Relaxed structures from a DFT study of the L12 Al3Sc(111) / 4 atomic planes of W2N (fcc metal with ordered N in half of its octahedral holes)(001) / L12 Al3Sc(111) junction

They can include metastable forms and reference structures, such as a clean host or a free molecule. Learned potentials proposed many of the starting structures, and made any amorphous part.

The stack (Al90N20Sc30W40), relaxed in r2SCAN under constraints:
180
Lattice="5.8744 0 0 -2.9372 15.0639 0 0 0 43" pbc="T T F"
Al 1.469 0.841 6.5
Al 4.406 0.841 6.5
Sc 0 3.351 6.5
Al 2.937 3.351 6.5
Al 1.469 5.862 6.5
Al 4.406 5.862 6.5
Al 0 8.372 6.5
Sc 2.937 8.372 6.5
Al -1.469 10.883 6.5
Al 1.469 10.883 6.5
Sc 0 13.394 6.5
Al 2.937 13.394 6.5
Al 0 1.677 8.85
Sc 2.937 1.677 8.85
Al 1.469 4.187 8.85
Al 4.406 4.187 8.85
Sc 0 6.698 8.85
Al 2.937 6.698 8.85
Al -1.469 9.209 8.85
Al 1.469 9.209 8.85
Al 0 11.719 8.85
Sc 2.937 11.719 8.85
Al -1.469 14.23 8.85
Al 1.469 14.23 8.85
Al 1.475 2.494 11.172
Al 4.401 2.493 11.171
Al 0.003 5.035 11.179
Sc 2.943 5.035 11.199
Al -1.466 7.553 11.2
Al 1.474 7.554 11.196
Al 2.941 10.064 11.233
Al -1.468 12.55 11.245
Al 1.472 12.55 11.243
Al 0.001 15.05 11.236
Sc 0.003 10.044 11.284
Sc 2.937 15.047 11.262
Sc -0.005 3.303 13.447
Al 2.94 3.312 13.466
Al 1.479 5.884 13.512
Al 4.398 5.88 13.536
Al 1.456 0.822 13.61
Al 4.405 0.822 13.61
Sc 2.947 8.397 13.558
Sc 0.004 13.382 13.634
Al 0.007 8.365 13.666
Al -1.454 10.881 13.669
Al 1.478 10.884 13.657
Al 2.937 13.413 13.696
Al 1.53 4.197 15.581
Al 4.361 4.19 15.626
Sc 2.916 1.842 15.996
Sc 0.031 6.498 15.98
Al 2.946 6.598 16.045
Al -1.422 9.059 16.004
Al 1.472 9.057 15.968
Al -1.458 14.335 16.018
Al 1.419 14.316 16.035
Sc 2.939 11.688 16.084
Al -0.001 1.89 16.154
Al 0.002 11.713 16.266
N 2.923 2.562 18.199
W 1.432 4.09 18.233
N 0.006 5.678 18.171
W 4.409 4.097 18.307
W 1.433 1.001 18.447
W 4.406 1.018 18.355
W 4.397 7.188 18.359
W 1.457 10.195 18.421
N -0.002 11.653 18.402
W -1.48 13.095 18.44
W 1.503 7.209 18.453
N 2.93 8.689 18.521
W -1.489 10.144 18.503
W 1.498 13.143 18.52
N 2.938 14.601 18.571
W -0.009 2.634 20.084
W 2.93 5.584 20.066
W 0.005 8.64 20.201
W -0.011 14.638 20.21
W 2.952 2.568 20.317
W -0.019 5.639 20.305
W 2.941 11.628 20.259
N 1.47 4.104 20.424
N 4.416 1.081 20.487
N 4.395 7.125 20.488
W -0.007 11.64 20.521
W 2.943 8.661 20.586
N 1.465 10.146 20.608
N -1.471 13.132 20.622
W 2.933 14.612 20.627
N -0.004 2.614 22.231
N 2.935 5.6 22.215
W 1.464 7.08 22.212
W 1.474 1.129 22.25
W 4.398 4.109 22.317
N -0.011 14.657 22.35
N 0.01 8.613 22.351
N 2.938 11.635 22.414
W -1.454 10.1 22.522
W 1.45 13.171 22.533
W 4.411 1.107 22.637
W 1.474 4.095 22.579
W 4.396 7.105 22.628
W 1.461 10.165 22.755
W -1.474 13.114 22.771
N 1.462 1.155 24.315
W 2.918 2.61 24.336
W 0.03 5.609 24.318
N 1.47 7.068 24.268
W -0.011 2.662 24.418
N 4.405 4.12 24.436
W 2.927 5.561 24.398
W 2.902 8.532 24.392
W 2.972 14.74 24.386
W 0.001 8.548 24.483
W 0.003 11.629 24.531
W -0.007 14.718 24.479
N -1.481 10.092 24.641
W 2.906 11.623 24.605
N 1.476 13.207 24.666
Al 4.408 4.173 26.572
Al 1.468 9.406 26.693
Al 2.984 1.519 26.833
Sc 1.471 4.15 26.755
Al -0.049 6.777 26.804
Al 2.948 6.795 26.822
Sc -1.49 9.366 26.845
Al -1.459 14.12 26.789
Al 0.005 1.517 26.868
Sc 1.5 14.022 26.857
Al -0.041 11.713 27.212
Al 2.997 11.72 27.258
Al 1.47 5.872 29.143
Al 4.413 0.825 29.171
Al 0.011 3.344 29.181
Al 2.952 3.341 29.17
Sc 4.411 5.842 29.204
Al 0 8.345 29.229
Al 2.926 8.346 29.23
Sc 1.479 0.857 29.279
Al -0.007 13.403 29.302
Al 2.949 13.407 29.326
Al -1.465 10.837 29.372
Sc 1.465 10.826 29.392
Al 0.007 0.013 31.642
Al 2.94 0.013 31.638
Al 1.473 2.523 31.606
Sc 4.41 2.503 31.555
Al 0.004 5.009 31.595
Al 2.938 5.009 31.594
Sc 1.469 7.506 31.577
Al 4.407 7.509 31.603
Sc -1.462 12.559 31.639
Al -0.004 10.016 31.668
Al 2.944 10.017 31.667
Al 1.473 12.559 31.659
Al 0.001 1.668 33.988
Al 2.938 1.668 33.988
Sc 1.469 4.179 33.988
Al 4.407 4.179 33.988
Al 0.001 6.689 33.988
Al 2.938 6.689 33.988
Sc -1.468 9.2 33.988
Al 1.469 9.2 33.988
Al 0.001 11.711 33.988
Al 2.938 11.711 33.988
Al -1.468 14.221 33.988
Sc 1.469 14.221 33.988
Sc 1.469 0.832 36.339
Al 4.407 0.832 36.339
Al 0.001 3.342 36.339
Al 2.938 3.342 36.339
Al 1.469 5.853 36.339
Sc 4.407 5.853 36.339
Al 0.001 8.364 36.339
Al 2.938 8.364 36.339
Al -1.468 10.874 36.339
Sc 1.469 10.874 36.339
Al 0.001 13.385 36.339
Al 2.938 13.385 36.339

The stack (Al90N20Sc30W40), relaxed in r2SCAN under constraints:
180
Lattice="5.8744 0 0 -2.9372 15.0639 0 0 0 43" pbc="T T F"
Al 1.469 0.841 6.5
Al 4.406 0.841 6.5
Sc 0 3.351 6.5
Al 2.937 3.351 6.5
Al 1.469 5.862 6.5
Al 4.406 5.862 6.5
Al 0 8.372 6.5
Sc 2.937 8.372 6.5
Al -1.469 10.883 6.5
Al 1.469 10.883 6.5
Sc 0 13.394 6.5
Al 2.937 13.394 6.5
Al 0 1.677 8.85
Sc 2.937 1.677 8.85
Al 1.469 4.187 8.85
Al 4.406 4.187 8.85
Sc 0 6.698 8.85
Al 2.937 6.698 8.85
Al -1.469 9.209 8.85
Al 1.469 9.209 8.85
Al 0 11.719 8.85
Sc 2.937 11.719 8.85
Al -1.469 14.23 8.85
Al 1.469 14.23 8.85
Al 2.941 0.023 11.228
Al 1.472 2.509 11.242
Al 4.406 2.509 11.245
Al 0.001 5.008 11.24
Al -1.464 7.514 11.176
Al 1.464 7.513 11.175
Sc 0.005 10.052 11.2
Al 2.94 10.051 11.18
Al -1.463 12.573 11.192
Al 1.47 12.572 11.194
Sc 0.003 0.002 11.277
Sc 2.937 5.006 11.267
Al 0.002 8.326 13.474
Sc 2.93 8.323 13.457
Al -1.457 10.9 13.506
Al 1.46 10.895 13.532
Sc 0.011 13.417 13.545
Al 1.481 0.844 13.646
Sc 0.005 3.341 13.64
Al 1.468 5.842 13.621
Al 4.393 5.844 13.619
Al 2.944 13.384 13.649
Al 4.422 0.839 13.661
Al 2.938 3.371 13.697
Al -1.395 9.222 15.588
Al 1.41 9.214 15.639
Al -1.465 14.078 15.937
Al 4.409 4.294 16.025
Sc -0.026 6.858 16.011
Sc 2.971 11.525 15.954
Al 0.013 11.632 16.011
Al 1.515 14.081 15.986
Sc 2.939 1.644 16.075
Al 1.421 4.274 16.052
Al 0.001 1.671 16.245
Al 2.928 6.944 16.21
N -0.026 7.562 18.216
W -1.534 9.075 18.247
N 2.934 10.659 18.159
W 1.46 9.075 18.343
W 1.46 12.165 18.341
W 1.439 0.139 18.382
N -0.008 1.596 18.365
W 4.41 3.044 18.441
W 1.457 6.02 18.401
W -1.436 12.204 18.417
W 4.372 0.074 18.489
W 1.504 3.095 18.529
W 4.367 6 18.471
N -0.01 13.682 18.491
N 2.935 4.544 18.593
W 2.914 7.629 20.116
W -0.007 10.567 20.065
W 2.942 1.562 20.229
W -0.012 4.574 20.244
W 2.929 13.635 20.168
W 0.02 7.551 20.334
W 2.917 10.617 20.297
N -1.467 9.084 20.433
N 1.465 0.067 20.534
W -0.015 1.588 20.487
N 1.458 12.107 20.477
N 4.398 3.092 20.625
N 1.468 6.073 20.569
W 0 13.625 20.557
W 2.926 4.575 20.653
W 1.468 9.102 22.19
N -0.003 10.585 22.218
W 4.394 0.052 22.285
N 2.927 7.603 22.274
N 2.93 13.61 22.309
N 2.936 1.57 22.365
N -0.014 4.592 22.41
W -1.465 12.088 22.355
W 1.477 3.06 22.546
W 4.374 6.125 22.509
W -1.468 9.103 22.599
W 1.452 12.115 22.614
W 1.465 0.042 22.674
W 1.48 6.048 22.727
W 4.401 3.11 22.777
N 1.459 9.133 24.25
W 2.89 10.582 24.314
W -0.044 1.473 24.426
W 0.028 7.677 24.372
W 2.937 7.657 24.442
W -0.015 10.633 24.402
W 0.023 13.603 24.354
N 1.467 15.059 24.351
W 2.935 1.512 24.502
W 2.934 4.602 24.5
N -1.472 12.081 24.477
W 2.956 13.538 24.46
W 0.054 4.601 24.595
N 4.42 6.115 24.627
N 1.461 3.018 24.684
Al 1.467 6.734 26.633
Al -1.481 12.007 26.597
Al 4.382 2.047 26.831
Sc 4.42 6.821 26.832
Al -0.015 9.384 26.818
Al 2.973 9.403 26.791
Sc 1.456 12.034 26.767
Sc 1.423 2.153 26.888
Al -0.058 14.661 26.856
Al 2.922 14.665 26.905
Al 2.984 4.464 27.204
Al -0.085 4.456 27.255
Al 1.456 10.308 29.146
Al 1.45 0.294 29.194
Al 0.001 7.835 29.224
Al 2.926 7.836 29.222
Sc -1.485 10.338 29.203
Al -0.028 12.84 29.182
Al 2.913 12.834 29.197
Sc 4.383 0.261 29.298
Al -0.023 2.778 29.337
Al 2.934 2.783 29.311
Sc 1.464 5.356 29.386
Al 4.392 5.353 29.369
Al 2.924 1.107 31.648
Sc 4.389 3.627 31.643
Al -1.481 8.671 31.603
Sc 1.457 8.673 31.576
Al -0.012 11.17 31.598
Al 2.923 11.17 31.601
Sc -1.483 13.677 31.566
Al 1.453 13.656 31.615
Al -0.017 1.106 31.651
Al 1.455 3.628 31.663
Al -0.017 6.165 31.667
Al 2.93 6.166 31.667
Sc 1.457 1.96 33.992
Al 4.394 1.96 33.992
Al -0.012 4.471 33.992
Al 2.926 4.471 33.992
Al 1.457 6.981 33.992
Sc 4.394 6.981 33.992
Al -0.012 9.492 33.992
Al 2.926 9.492 33.992
Al -1.48 12.003 33.992
Sc 1.457 12.003 33.992
Al -0.012 14.513 33.992
Al 2.926 14.513 33.992
Al 1.457 0.286 36.343
Sc 4.394 0.286 36.343
Al -0.012 2.796 36.343
Al 2.926 2.796 36.343
Sc 1.457 5.307 36.343
Al 4.394 5.307 36.343
Al -0.012 7.818 36.343
Al 2.926 7.818 36.343
Sc -1.48 10.328 36.343
Al 1.457 10.328 36.343
Al -0.012 12.839 36.343
Al 2.926 12.839 36.343

The stack (Al90N20Sc30W40), relaxed in r2SCAN under constraints:
180
Lattice="5.8744 0 0 -2.9372 15.0639 0 0 0 43" pbc="T T F"
Al 1.469 0.841 6.5
Al 4.406 0.841 6.5
Sc 0 3.351 6.5
Al 2.937 3.351 6.5
Al 1.469 5.862 6.5
Al 4.406 5.862 6.5
Al 0 8.372 6.5
Sc 2.937 8.372 6.5
Al -1.469 10.883 6.5
Al 1.469 10.883 6.5
Sc 0 13.394 6.5
Al 2.937 13.394 6.5
Al 0 1.677 8.85
Sc 2.937 1.677 8.85
Al 1.469 4.187 8.85
Al 4.406 4.187 8.85
Sc 0 6.698 8.85
Al 2.937 6.698 8.85
Al -1.469 9.209 8.85
Al 1.469 9.209 8.85
Al 0 11.719 8.85
Sc 2.937 11.719 8.85
Al -1.469 14.23 8.85
Al 1.469 14.23 8.85
Al 1.476 2.499 11.17
Al 4.401 2.497 11.17
Al 0.004 5.043 11.185
Sc 2.943 5.04 11.204
Al -1.467 7.554 11.208
Al 1.474 7.554 11.204
Al 2.94 10.059 11.237
Al -1.47 12.545 11.241
Al 1.474 12.545 11.239
Al 0.001 15.047 11.226
Sc 2.937 15.047 11.25
Sc 0.003 10.04 11.288
Sc -0.002 3.307 13.447
Al 2.944 3.331 13.472
Al 1.48 5.887 13.528
Al 1.459 0.822 13.582
Al 4.407 0.822 13.587
Al 4.396 5.881 13.558
Sc 2.945 8.394 13.579
Sc 0.007 13.38 13.62
Al 0.005 8.367 13.689
Al -1.459 10.882 13.666
Al 1.48 10.884 13.656
Al 2.939 13.411 13.672
Al 1.499 4.188 15.595
Al 4.394 4.183 15.65
Sc 2.913 1.835 15.955
Sc 0.035 6.512 16.015
Al -1.429 9.069 16.031
Al 1.48 9.062 15.995
Al -1.462 14.344 15.973
Al 1.422 14.328 16.009
Al -0.003 1.817 16.056
Al 2.956 6.573 16.124
Sc 2.935 11.71 16.073
Al -0.002 11.717 16.244
N 2.94 2.641 18.182
N 0.025 5.733 18.206
W 4.416 1.11 18.33
W 1.511 4.206 18.257
W 1.442 1.075 18.403
W 4.417 4.199 18.354
W 4.419 7.255 18.412
W 1.436 10.245 18.427
N 0.002 11.719 18.365
W -1.472 13.151 18.4
W 1.509 7.28 18.488
W -1.499 10.193 18.514
W 1.507 13.216 18.504
N 2.944 14.675 18.524
N 2.935 8.748 18.565
W 0.005 2.724 20.069
W 2.957 5.657 20.119
W 0.008 8.71 20.238
W 2.93 11.706 20.23
W 0.005 14.712 20.178
W 2.956 2.662 20.307
W -0.023 5.728 20.334
N 1.469 4.2 20.444
N 4.419 1.175 20.466
W 0.011 11.699 20.486
N -1.465 13.213 20.545
N 4.409 7.206 20.583
W 2.953 8.704 20.636
N 1.475 10.186 20.616
W 2.941 14.72 20.577
N 0.003 2.7 22.22
W 4.401 4.176 22.2
N 2.947 5.682 22.281
W 1.478 13.226 22.278
N 0.007 14.734 22.319
W 1.464 1.195 22.363
N 0.012 8.688 22.404
N 2.935 11.709 22.368
W 1.501 7.159 22.513
W -1.479 10.223 22.546
W 4.418 1.169 22.613
W 1.474 4.174 22.606
W 4.394 7.238 22.739
W -1.465 13.237 22.68
W 1.474 10.166 22.772
W 2.987 2.696 24.318
N 4.417 4.146 24.261
N 1.468 13.284 24.342
W 0.015 2.643 24.403
W -0.026 5.605 24.375
W 2.939 5.624 24.448
W 0.042 11.807 24.429
W 2.911 14.739 24.359
N 1.473 1.2 24.483
W 2.937 8.686 24.5
W 2.94 11.768 24.505
W -0.021 14.802 24.471
N 1.457 7.162 24.636
W -0.035 8.687 24.594
N -1.459 10.255 24.68
Al 1.477 1.239 26.602
Al 4.408 6.475 26.677
Sc 4.416 1.222 26.774
Al 2.903 3.85 26.802
Al 0.013 3.866 26.829
Sc 1.454 6.424 26.845
Al 1.492 11.192 26.818
Sc -1.425 11.092 26.88
Al 0.018 13.645 26.9
Al 2.993 13.652 26.852
Al 2.9 8.776 27.206
Al 0.072 8.784 27.257
Al 0.026 0.405 29.186
Al 2.961 0.41 29.202
Sc 1.485 2.906 29.207
Al 4.418 2.937 29.157
Al -0.001 5.41 29.233
Al 2.948 5.408 29.231
Al -1.451 12.952 29.191
Al 0.023 10.467 29.336
Al 2.939 10.463 29.31
Sc 1.49 12.984 29.298
Sc -1.464 7.889 29.392
Al 1.482 7.897 29.372
Al 0.011 2.074 31.602
Al 2.952 2.074 31.605
Al 1.481 4.573 31.609
Sc 4.417 4.572 31.583
Sc 1.485 9.619 31.647
Sc -1.454 14.63 31.569
Al 1.483 14.652 31.619
Al 0.016 7.08 31.672
Al 2.943 7.079 31.672
Al -1.455 9.619 31.666
Al 0.017 12.139 31.653
Al 2.95 12.138 31.65
Al 1.48 1.242 33.997
Sc 4.417 1.242 33.997
Al 0.011 3.753 33.997
Al 2.948 3.753 33.997
Sc 1.48 6.263 33.997
Al 4.417 6.263 33.997
Al 0.011 8.774 33.997
Al 2.948 8.774 33.997
Sc -1.457 11.285 33.997
Al 1.48 11.285 33.997
Al 0.011 13.795 33.997
Al 2.948 13.795 33.997
Al 0.011 0.406 36.347
Al 2.948 0.406 36.347
Sc 1.48 2.916 36.347
Al 4.417 2.916 36.347
Al 0.011 5.427 36.347
Al 2.948 5.427 36.347
Sc -1.457 7.938 36.347
Al 1.48 7.938 36.347
Al 0.011 10.448 36.347
Al 2.948 10.448 36.347
Al -1.457 12.959 36.347
Sc 1.48 12.959 36.347

The stack (Al90N20Sc30W40), relaxed in r2SCAN under constraints:
180
Lattice="5.8744 0 0 -2.9372 15.0639 0 0 0 43" pbc="T T F"
Al 1.469 0.841 6.5
Al 4.406 0.841 6.5
Sc 0 3.351 6.5
Al 2.937 3.351 6.5
Al 1.469 5.862 6.5
Al 4.406 5.862 6.5
Al 0 8.372 6.5
Sc 2.937 8.372 6.5
Al -1.469 10.883 6.5
Al 1.469 10.883 6.5
Sc 0 13.394 6.5
Al 2.937 13.394 6.5
Al 0 1.677 8.85
Sc 2.937 1.677 8.85
Al 1.469 4.187 8.85
Al 4.406 4.187 8.85
Sc 0 6.698 8.85
Al 2.937 6.698 8.85
Al -1.469 9.209 8.85
Al 1.469 9.209 8.85
Al 0 11.719 8.85
Sc 2.937 11.719 8.85
Al -1.469 14.23 8.85
Al 1.469 14.23 8.85
Al 2.941 0.022 11.233
Al 1.472 2.507 11.243
Al 4.406 2.507 11.245
Al 0 5.007 11.236
Al -1.462 7.515 11.172
Al 1.463 7.514 11.171
Sc 0.005 10.056 11.199
Al 2.94 10.057 11.179
Al -1.463 12.575 11.196
Al 1.471 12.574 11.2
Sc 0.003 0.002 11.284
Sc 2.937 5.004 11.263
Sc 2.932 8.324 13.447
Al 0.003 8.333 13.466
Al -1.458 10.905 13.512
Al 1.461 10.901 13.535
Sc 0.004 3.34 13.634
Al 1.468 5.843 13.61
Al 4.393 5.844 13.61
Sc 0.01 13.419 13.558
Al 1.478 0.842 13.657
Al 4.42 0.839 13.669
Al 2.937 3.37 13.697
Al 2.944 13.386 13.666
Al -1.405 9.22 15.58
Al 1.423 9.212 15.626
Al 1.418 4.273 16.035
Al 4.416 4.292 16.018
Sc -0.022 6.864 15.996
Sc 2.967 11.519 15.979
Al 0.009 11.62 16.043
Al -1.465 14.078 15.968
Al 1.515 14.079 16.004
Sc 2.938 1.645 16.084
Al 2.935 6.915 16.157
Al 0.001 1.67 16.267
N -0.015 7.581 18.199
W -1.508 9.107 18.232
N 2.942 10.697 18.17
W 1.47 9.116 18.306
W 1.456 0.151 18.42
N -0.003 1.608 18.404
W 4.393 3.05 18.439
W 1.467 6.036 18.355
W 4.369 6.02 18.446
W 1.459 12.206 18.358
W 4.384 0.1 18.503
W 1.496 3.098 18.519
W -1.436 12.229 18.452
N -0.008 13.708 18.521
N 2.937 4.556 18.571
W 2.927 7.652 20.084
W -0.009 10.603 20.065
W -0.012 4.593 20.21
W 2.941 13.659 20.201
W 2.94 1.583 20.259
W 0.012 7.589 20.317
W 2.917 10.659 20.304
N -1.47 9.124 20.423
W -0.009 1.597 20.522
N 1.477 6.101 20.487
N 1.455 12.145 20.488
N 1.463 0.102 20.607
N 4.401 3.088 20.622
W 2.931 4.568 20.627
W 0.003 13.682 20.586
N 2.932 7.634 22.231
N -0.004 10.62 22.215
W -1.475 12.099 22.211
N -0.013 4.613 22.35
W 4.41 6.149 22.25
W 1.459 9.129 22.316
N 2.936 1.591 22.414
N 2.946 13.633 22.351
W 4.419 0.057 22.522
W 1.448 3.127 22.533
W 1.471 6.129 22.637
W -1.467 9.116 22.578
W 1.456 12.126 22.627
W 1.458 0.122 22.755
W 4.397 3.071 22.771
N 4.396 6.177 24.315
W -0.022 7.632 24.337
W 2.965 10.63 24.317
N -1.47 12.089 24.267
W 2.968 4.698 24.386
W 2.923 7.683 24.418
N 1.465 9.142 24.435
W -0.014 10.582 24.397
W -0.038 13.552 24.392
W 0.001 1.587 24.531
W -0.01 4.677 24.479
W 2.935 13.57 24.483
N 4.39 0.049 24.641
W 2.904 1.58 24.605
N 1.473 3.164 24.666
Al 1.467 9.193 26.571
Al -1.473 14.426 26.693
Al 4.412 4.076 26.788
Al 0.043 6.54 26.833
Sc -1.47 9.171 26.754
Al 0.007 11.817 26.822
Al 2.885 11.798 26.804
Sc 1.444 14.387 26.845
Sc 1.496 3.978 26.856
Al 2.938 6.537 26.867
Al -0.045 1.669 27.212
Al 2.992 1.676 27.258
Al -1.471 10.893 29.143
Al 1.472 5.845 29.171
Al 0.011 8.361 29.169
Al 2.944 8.364 29.181
Sc 1.47 10.862 29.204
Al -0.015 13.366 29.23
Al 2.933 13.366 29.229
Al -0.011 3.36 29.301
Al 2.945 3.364 29.325
Sc 4.413 5.877 29.279
Sc 1.461 0.783 29.392
Al 4.406 0.794 29.372
Sc 4.408 2.516 31.639
Al -0.001 5.033 31.638
Al 2.94 5.034 31.642
Al -1.468 7.544 31.605
Sc 1.469 7.524 31.554
Al -0.003 10.029 31.593
Al 2.938 10.029 31.595
Sc -1.472 12.527 31.576
Al 1.466 12.529 31.603
Al 1.469 2.516 31.659
Al 0.003 15.038 31.666
Al 2.929 15.037 31.667
Al -0.003 1.667 33.988
Al 2.934 1.667 33.988
Sc 1.465 4.178 33.988
Al 4.403 4.178 33.988
Al -0.003 6.689 33.988
Al 2.934 6.689 33.988
Sc -1.472 9.199 33.988
Al 1.465 9.199 33.988
Al -0.003 11.71 33.988
Al 2.934 11.71 33.988
Al -1.472 14.22 33.988
Sc 1.465 14.22 33.988
Sc 1.465 0.831 36.338
Al 4.403 0.831 36.338
Al -0.003 3.342 36.338
Al 2.934 3.342 36.338
Al 1.465 5.852 36.338
Sc 4.403 5.852 36.338
Al -0.003 8.363 36.338
Al 2.934 8.363 36.338
Al -1.472 10.874 36.338
Sc 1.465 10.874 36.338
Al -0.003 13.384 36.338
Al 2.934 13.384 36.338

The stack (Al90N20Sc30W40), relaxed in r2SCAN under constraints:
180
Lattice="5.8744 0 0 -2.9372 15.0639 0 0 0 43" pbc="T T F"
Sc -0.085 2.352 6.5
Al 2.852 2.352 6.5
Al 1.384 4.863 6.5
Al 4.321 4.863 6.5
Al -0.085 7.374 6.5
Sc 2.852 7.374 6.5
Al -1.553 9.884 6.5
Al 1.384 9.884 6.5
Sc -0.085 12.395 6.5
Al 2.852 12.395 6.5
Al -1.553 14.906 6.5
Al 1.384 14.906 6.5
Al -0.085 0.678 8.85
Sc 2.852 0.678 8.85
Al 1.384 3.189 8.85
Al 4.321 3.189 8.85
Sc -0.085 5.699 8.85
Al 2.852 5.699 8.85
Al -1.553 8.21 8.85
Al 1.384 8.21 8.85
Al -0.085 10.721 8.85
Sc 2.852 10.721 8.85
Al -1.553 13.231 8.85
Al 1.384 13.231 8.85
Al 1.389 1.494 11.176
Al 4.316 1.493 11.175
Al -0.082 4.032 11.18
Sc 2.858 4.032 11.2
Al 1.39 6.553 11.192
Al 4.323 6.552 11.195
Al 2.856 9.067 11.228
Al -1.553 11.553 11.245
Al 1.387 11.553 11.243
Al -0.084 14.052 11.24
Sc -0.081 9.046 11.278
Sc 2.853 14.05 11.267
Sc -0.091 2.303 13.457
Al 2.855 2.306 13.475
Al 1.395 4.88 13.507
Al 4.313 4.876 13.533
Sc 2.863 7.398 13.545
Al 1.396 9.888 13.647
Sc -0.079 12.384 13.641
Al -1.566 14.888 13.62
Al 1.384 14.886 13.621
Al -0.078 7.365 13.65
Al -1.537 9.883 13.661
Al 2.853 12.415 13.697
Al 1.456 3.202 15.588
Al 4.263 3.194 15.639
Al 1.388 8.058 15.939
Sc 2.827 0.838 16.011
Sc -0.051 5.505 15.956
Al 2.866 5.611 16.013
Al -1.507 8.061 15.987
Al -1.55 13.34 16.025
Sc 2.854 10.69 16.076
Al 1.337 13.32 16.052
Al -0.094 0.921 16.207
Al -0.083 10.713 16.247
N 2.828 1.545 18.216
W 1.321 3.059 18.248
N -0.087 4.642 18.161
W 4.314 3.059 18.343
W 4.313 6.149 18.341
W 4.31 0.003 18.401
W 1.417 6.187 18.417
W 1.356 9.185 18.383
N -0.092 10.643 18.369
W -1.549 12.091 18.441
N 2.843 7.665 18.492
W -1.586 9.121 18.489
W 1.42 12.142 18.529
W -1.591 15.047 18.471
N 2.851 13.591 18.593
W -0.107 1.612 20.116
W 2.846 4.55 20.066
W -0.091 7.618 20.169
W 2.858 10.609 20.229
W -0.096 13.622 20.245
W 2.875 1.533 20.334
W -0.103 4.599 20.298
N 1.388 3.066 20.433
N 4.313 6.088 20.477
N 1.382 9.112 20.535
W -0.098 10.634 20.49
N 4.323 0.055 20.569
W 2.855 7.606 20.558
N -1.559 12.138 20.625
W 2.844 13.62 20.654
W 4.322 3.084 22.19
N 2.851 4.566 22.219
N -0.094 1.585 22.274
N -0.09 7.592 22.309
W -1.563 9.098 22.286
W 1.389 6.07 22.353
N 2.853 10.616 22.366
N -0.096 13.638 22.41
W 1.354 0.107 22.509
W 1.395 12.105 22.546
W 1.387 3.083 22.599
W 4.308 6.095 22.614
W 4.336 0.028 22.727
W 1.383 9.086 22.675
W -1.554 12.154 22.778
N 4.315 3.114 24.25
W -0.128 4.562 24.315
W -0.082 1.637 24.442
W 2.883 1.658 24.373
W 2.841 4.613 24.402
W 2.877 7.583 24.355
N -1.552 9.039 24.352
W -0.126 10.517 24.427
N 1.383 6.061 24.475
W -0.064 7.519 24.461
W 2.853 10.555 24.503
W 2.852 13.646 24.501
N 1.401 0.095 24.627
W -0.028 13.646 24.596
N 1.379 12.062 24.684
Al 4.322 0.715 26.634
Al 1.375 5.989 26.596
Sc 1.401 0.8 26.832
Al -0.046 3.383 26.792
Al 2.841 3.363 26.818
Sc 4.311 6.014 26.768
Al -1.574 11.092 26.831
Al -0.097 8.645 26.906
Al 2.798 8.642 26.857
Sc 1.342 11.198 26.888
Al 2.903 13.509 27.205
Al -0.166 13.501 27.256
Al 4.312 4.288 29.147
Al -0.093 1.817 29.223
Al 2.857 1.815 29.224
Sc 1.371 4.319 29.203
Al -0.105 6.815 29.197
Al 2.828 6.82 29.183
Al 1.369 9.338 29.194
Sc -1.572 9.306 29.299
Al -0.104 11.823 29.337
Al 2.853 11.827 29.311
Al -1.564 14.397 29.369
Sc 1.383 14.4 29.387
Al 1.375 2.652 31.603
Sc 4.313 2.654 31.577
Al -0.096 5.15 31.601
Al 2.844 5.15 31.598
Al 4.309 7.636 31.616
Sc 1.373 7.658 31.566
Al 2.843 10.152 31.649
Sc -1.567 12.671 31.644
Al 2.84 0.146 31.668
Al 5.786 0.147 31.668
Al -0.098 10.15 31.652
Al 1.373 12.672 31.663
Sc 1.376 0.962 33.993
Al 4.313 0.962 33.993
Al -0.093 3.473 33.993
Al 2.845 3.473 33.993
Al 1.376 5.983 33.993
Sc 4.313 5.983 33.993
Al -0.093 8.494 33.993
Al 2.845 8.494 33.993
Al -1.561 11.005 33.993
Sc 1.376 11.005 33.993
Al -0.093 13.515 33.993
Al 2.845 13.515 33.993
Al -0.093 1.798 36.344
Al 2.845 1.798 36.344
Sc 1.376 4.309 36.344
Al 4.313 4.309 36.344
Al -0.093 6.819 36.344
Al 2.845 6.819 36.344
Sc -1.561 9.33 36.344
Al 1.376 9.33 36.344
Al -0.093 11.841 36.344
Al 2.845 11.841 36.344
Al -1.561 14.351 36.344
Sc 1.376 14.351 36.344
